Relaxed structures: R-3m CdCl2(0001) on Pc Ag2ZnSiS4(010)

4 cells of CdCl2(0001) on 1 of Ag2ZnSiS4(010), with [10-10] along [100]; the film is strained by +2.3% and −3.8% in the plane and +1.0% along its normal. The learned potential PET-MAD placed the film on the substrate, for up to three pairs of terminations. DFT then relaxed up to 6 Å on each side of the interface, with the rest of the substrate held and the rest of the film rigid, and the same atoms of each slab alone.

The interface (12 Ag, 16 Cd, 32 Cl, 24 S, 6 Si and 6 Zn atoms), relaxed in r2SCAN+rVV10:
96
Lattice="6.4021 0 0 -0.0649 7.8577 0 0 0 56" pbc="T T F"
S 3.693 6.219 7.493
S 4.041 1.838 7.817
S 1.083 0.064 8.42
Ag 5.93 5.83 8.372
Si 3.239 0.031 8.632
Zn 6.156 1.883 8.557
Ag 3.35 4.118 8.846
S 0.747 3.829 9.19
S 3.788 7.838 10.719
Ag -0.065 7.834 10.773
Si 0.008 3.986 11.196
S 4.279 4.074 11.265
Ag 3.086 1.981 12.03
S 0.851 5.757 12.02
Zn 3.191 5.993 11.971
S 0.596 2.172 12.165
S 3.778 6.128 14.242
S 4.054 1.79 14.399
Zn 6.378 2.027 14.415
Ag 6.261 5.905 14.376
S 1.091 0.139 15.167
Si 3.217 0.037 15.266
Ag 3.169 3.929 15.471
S 0.648 3.872 15.643
S 3.817 7.801 17.293
Ag 0 0 17.465
Si -0.017 3.966 17.669
S 4.26 4.068 17.768
S 0.821 5.719 18.537
Zn 3.145 5.955 18.52
Ag 3.092 1.976 18.559
S 0.61 2.199 18.693
S 3.759 6.103 20.786
S 4.069 1.827 20.935
Ag 6.242 5.949 20.895
Zn 0.01 2.064 20.957
S 1.109 0.158 21.677
Si 3.235 0.054 21.762
S 0.622 3.922 22.175
Ag 3.171 3.901 22.175
S 3.882 7.756 23.783
Ag 0.115 0.038 24.053
Si 0.013 3.921 24.248
Zn 2.93 5.795 24.415
S 4.262 3.985 24.524
Ag 2.837 1.924 24.684
S 0.804 5.71 25.123
S 0.506 2.194 25.311
Cl 6.399 0.075 28.032
Cl 3.211 2.066 28.01
Cl 3.163 6.009 28.026
Cl 6.338 4.072 28.108
Cd 1.023 2.071 29.418
Cd 4.256 0.108 29.496
Cd 4.208 4.041 29.526
Cd 0.999 6.011 29.507
Cl 2.087 0.131 30.919
Cl 5.293 2.061 30.934
Cl 2.057 4.025 30.93
Cl 5.234 6.023 30.967
Cl 4.361 0.097 33.891
Cl 1.143 2.061 33.891
Cl 4.328 4.026 33.891
Cl 1.111 5.99 33.891
Cd 2.212 0.099 35.347
Cd 5.397 2.064 35.347
Cd 2.179 4.028 35.347
Cd 5.364 5.993 35.347
Cl 0.064 0.102 36.803
Cl 3.249 2.066 36.803
Cl 0.032 4.031 36.803
Cl 3.216 5.995 36.803
Cl 2.227 0.097 39.742
Cl 5.411 2.061 39.742
Cl 2.194 4.026 39.742
Cl 5.379 5.99 39.742
Cd 0.078 0.099 41.198
Cd 3.263 2.064 41.198
Cd 0.045 4.028 41.198
Cd 3.23 5.993 41.198
Cl 4.332 0.102 42.654
Cl 1.115 2.066 42.654
Cl 4.3 4.031 42.654
Cl 1.082 5.995 42.654
Cl 0.172 0.088 45.594
Cl 3.357 2.052 45.594
Cl 0.139 4.017 45.594
Cl 3.324 5.981 45.594
Cd 4.422 0.09 47.046
Cd 1.205 2.055 47.046
Cd 4.39 4.019 47.046
Cd 1.173 5.984 47.046
Cl 2.272 0.092 48.504
Cl 5.457 2.056 48.504
Cl 2.24 4.021 48.504
Cl 5.425 5.985 48.504

The strained slab of R-3m CdCl2(0001) alone (16 Cd and 32 Cl atoms), relaxed in r2SCAN+rVV10:
48
Lattice="6.4021 0 0 -0.0649 7.8577 0 0 0 33.6" pbc="T T F"
Cl 0.015 0.099 6.558
Cl 3.201 2.062 6.557
Cl -0.017 4.028 6.556
Cl 3.168 5.994 6.556
Cd 4.27 0.101 8.015
Cd 1.054 2.066 8.017
Cd 4.236 4.03 8.015
Cd 1.02 5.994 8.014
Cl 2.12 0.103 9.465
Cl 5.303 2.068 9.466
Cl 2.086 4.034 9.466
Cl 5.272 5.998 9.464
Cl 4.367 0.091 12.431
Cl 1.149 2.056 12.431
Cl 4.334 4.02 12.431
Cl 1.117 5.984 12.431
Cd 2.218 0.094 13.887
Cd 5.403 2.058 13.887
Cd 2.186 4.022 13.887
Cd 5.37 5.987 13.887
Cl 0.07 0.096 15.343
Cl 3.255 2.061 15.343
Cl 0.038 4.025 15.343
Cl 3.222 5.989 15.343
Cl 2.233 0.091 18.282
Cl 5.417 2.056 18.282
Cl 2.2 4.02 18.282
Cl 5.385 5.984 18.282
Cd 0.084 0.094 19.738
Cd 3.269 2.058 19.738
Cd 0.052 4.022 19.738
Cd 3.236 5.987 19.738
Cl 4.338 0.096 21.195
Cl 1.121 2.061 21.195
Cl 4.306 4.025 21.195
Cl 1.089 5.989 21.195
Cl 0.178 0.082 24.134
Cl 3.363 2.046 24.134
Cl 0.145 4.011 24.134
Cl 3.33 5.975 24.134
Cd 4.428 0.085 25.586
Cd 1.211 2.049 25.586
Cd 4.396 4.013 25.586
Cd 1.179 5.978 25.586
Cl 2.279 0.086 27.044
Cl 5.463 2.05 27.044
Cl 2.246 4.015 27.044
Cl 5.431 5.979 27.044
